Relaxed structures from a DFT study of a free-standing (-101) film of 8 cation layers cut from monoclinic (P21/c) ZrO2; with 2 H2O taken up on each face per 35 Å² cell

They can include metastable forms, forms that only their symmetry keeps from distorting, and reference structures, such as a clean host or a free molecule. Many lattices were held, and may come from another functional. Learned potentials proposed many of the starting structures, and made any amorphous part.

A film (8 H, 36 O and 16 Zr atoms), relaxed in r2SCAN+rVV10:
60
Lattice="5.2336 0 0 0 6.7597 0 0 0 33.4" pbc="T T F"
H 2.96 2.027 6.993
O 2.647 2.76 7.525
H 2.053 4.768 7.81
H 0.03 5.339 8.596
O 4.578 6.05 8.599
H 5.131 0.096 8.7
O 1.782 4.884 8.731
Zr 2.442 2.787 9.522
O 1.376 0.891 9.635
O 3.841 1.352 9.994
Zr 2.836 6.24 10.077
O 3.554 4.227 10.532
O 0.877 3.114 10.817
Zr 0.217 1.151 11.41
O 1.308 5.893 11.567
O 3.996 6.355 11.878
Zr 5.016 4.389 11.993
O 4.373 2.455 12.632
O 1.768 1.33 12.796
Zr 2.391 6.139 13.465
O 1.343 4.156 13.592
O 3.872 4.626 13.846
Zr 2.826 2.642 13.976
O 3.455 0.68 14.643
O 0.834 6.343 14.784
Zr 0.206 4.378 15.44
O 1.256 2.394 15.577
O 3.957 2.87 15.829
Zr 5.007 0.889 15.974
O 4.382 5.683 16.632
O 1.765 4.588 16.766
Zr 2.39 2.62 17.42
O 1.341 0.641 17.566
O 3.872 1.116 17.818
Zr 2.822 5.893 17.959
O 3.45 3.927 18.611
O 0.837 2.83 18.751
Zr 0.208 0.869 19.418
O 1.254 5.645 19.55
O 3.958 6.115 19.804
Zr 5.005 4.13 19.93
O 4.382 2.181 20.6
O 1.752 1.056 20.766
Zr 2.397 5.883 21.405
O 1.377 3.916 21.519
O 3.922 4.378 21.829
Zr 2.83 2.361 21.987
O 3.493 0.397 22.577
O 0.936 6.043 22.867
Zr 0.216 4.03 23.32
O 1.222 2.159 23.404
O 3.99 2.62 23.761
Zr 5.056 0.723 23.874
H 2.507 3.413 24.701
O 4.395 5.386 24.666
O 1.957 4.22 24.801
H 2.643 4.93 24.803
H 4.665 5.503 25.587
O 0.022 0.751 25.872
H 0.33 1.484 26.407

A film (8 H, 36 O and 16 Zr atoms), relaxed in r2SCAN+rVV10:
60
Lattice="5.2336 0 0 0 6.7597 0 0 0 33.1" pbc="T T F"
H 3.813 2.526 7.004
O 3.221 3.181 7.385
H 1.872 4.855 7.557
H 4.004 4.748 7.75
O 4.254 5.65 8.083
H 5.222 5.562 8.283
O 1.624 4.877 8.49
O 1.413 0.921 9.328
Zr 2.463 2.788 9.271
O 3.87 1.304 9.639
Zr 2.811 6.238 9.76
O 3.463 4.189 10.34
O 0.842 3.115 10.504
Zr 0.209 1.143 11.077
O 1.285 5.902 11.253
O 3.985 6.349 11.553
Zr 5.018 4.384 11.706
O 4.392 2.433 12.341
O 1.786 1.331 12.465
Zr 2.393 6.142 13.149
O 1.345 4.155 13.279
O 3.872 4.623 13.544
Zr 2.829 2.634 13.662
O 3.447 0.672 14.343
O 0.829 6.343 14.462
Zr 0.212 4.375 15.132
O 1.264 2.393 15.266
O 3.967 2.864 15.519
Zr 5.014 0.887 15.663
O 4.397 5.68 16.327
O 1.778 4.588 16.451
Zr 2.401 2.618 17.109
O 1.349 0.64 17.255
O 3.881 1.114 17.51
Zr 2.831 5.892 17.648
O 3.459 3.926 18.302
O 0.846 2.831 18.44
Zr 0.219 0.869 19.11
O 1.265 5.645 19.241
O 3.969 6.114 19.495
Zr 5.016 4.13 19.62
O 4.394 2.182 20.292
O 1.765 1.058 20.456
Zr 2.408 5.884 21.096
O 1.388 3.916 21.21
O 3.933 4.378 21.521
Zr 2.841 2.363 21.68
O 3.502 0.398 22.271
O 0.945 6.044 22.555
Zr 0.227 4.031 23.012
O 1.232 2.16 23.095
O 4.001 2.621 23.454
Zr 5.067 0.723 23.565
H 2.522 3.416 24.389
O 4.407 5.387 24.358
O 1.97 4.222 24.488
H 2.656 4.933 24.492
H 4.679 5.505 25.278
O 0.042 0.75 25.562
H 0.355 1.481 26.096

A film (8 H, 36 O and 16 Zr atoms), relaxed in r2SCAN+rVV10:
60
Lattice="5.2336 0 0 0 6.7597 0 0 0 33.6" pbc="T T F"
H 2.34 2.667 7
H 2.853 5.966 7.594
O 2.848 2.334 7.742
H 3.324 0.718 7.795
O 3.503 6.52 8.048
H 0.778 4.893 8.872
O 1.731 4.775 8.954
Zr 2.499 2.801 9.712
O 1.402 0.928 9.859
O 3.891 1.34 10.164
Zr 2.827 6.268 10.223
O 3.768 4.317 10.449
O 1.015 3.114 11.084
Zr 0.236 1.151 11.567
O 1.332 5.896 11.745
O 3.993 6.342 12.034
Zr 5.032 4.403 12.143
O 4.286 2.506 12.685
O 1.711 1.319 13.044
Zr 2.402 6.148 13.645
O 1.346 4.165 13.771
O 3.896 4.631 14.009
Zr 2.837 2.65 14.143
O 3.531 0.702 14.76
O 0.894 6.337 15.017
Zr 0.221 4.385 15.619
O 1.272 2.401 15.764
O 3.963 2.876 15.998
Zr 5.023 0.896 16.157
O 4.36 5.694 16.782
O 1.75 4.585 16.981
Zr 2.401 2.627 17.606
O 1.354 0.646 17.759
O 3.891 1.123 17.997
Zr 2.835 5.898 18.145
O 3.483 3.935 18.781
O 0.866 2.831 18.959
Zr 0.222 0.875 19.609
O 1.266 5.65 19.743
O 3.967 6.121 19.989
Zr 5.018 4.136 20.12
O 4.383 2.188 20.781
O 1.755 1.058 20.969
Zr 2.407 5.888 21.598
O 1.389 3.92 21.714
O 3.936 4.384 22.018
Zr 2.842 2.367 22.178
O 3.51 0.403 22.764
O 0.953 6.045 23.066
Zr 0.228 4.035 23.514
O 1.233 2.164 23.599
O 4 2.625 23.951
Zr 5.067 0.728 24.065
H 2.51 3.414 24.901
O 4.4 5.39 24.856
O 1.964 4.223 25
H 2.654 4.93 24.996
H 4.668 5.508 25.778
O 0.024 0.757 26.064
H 0.33 1.49 26.6
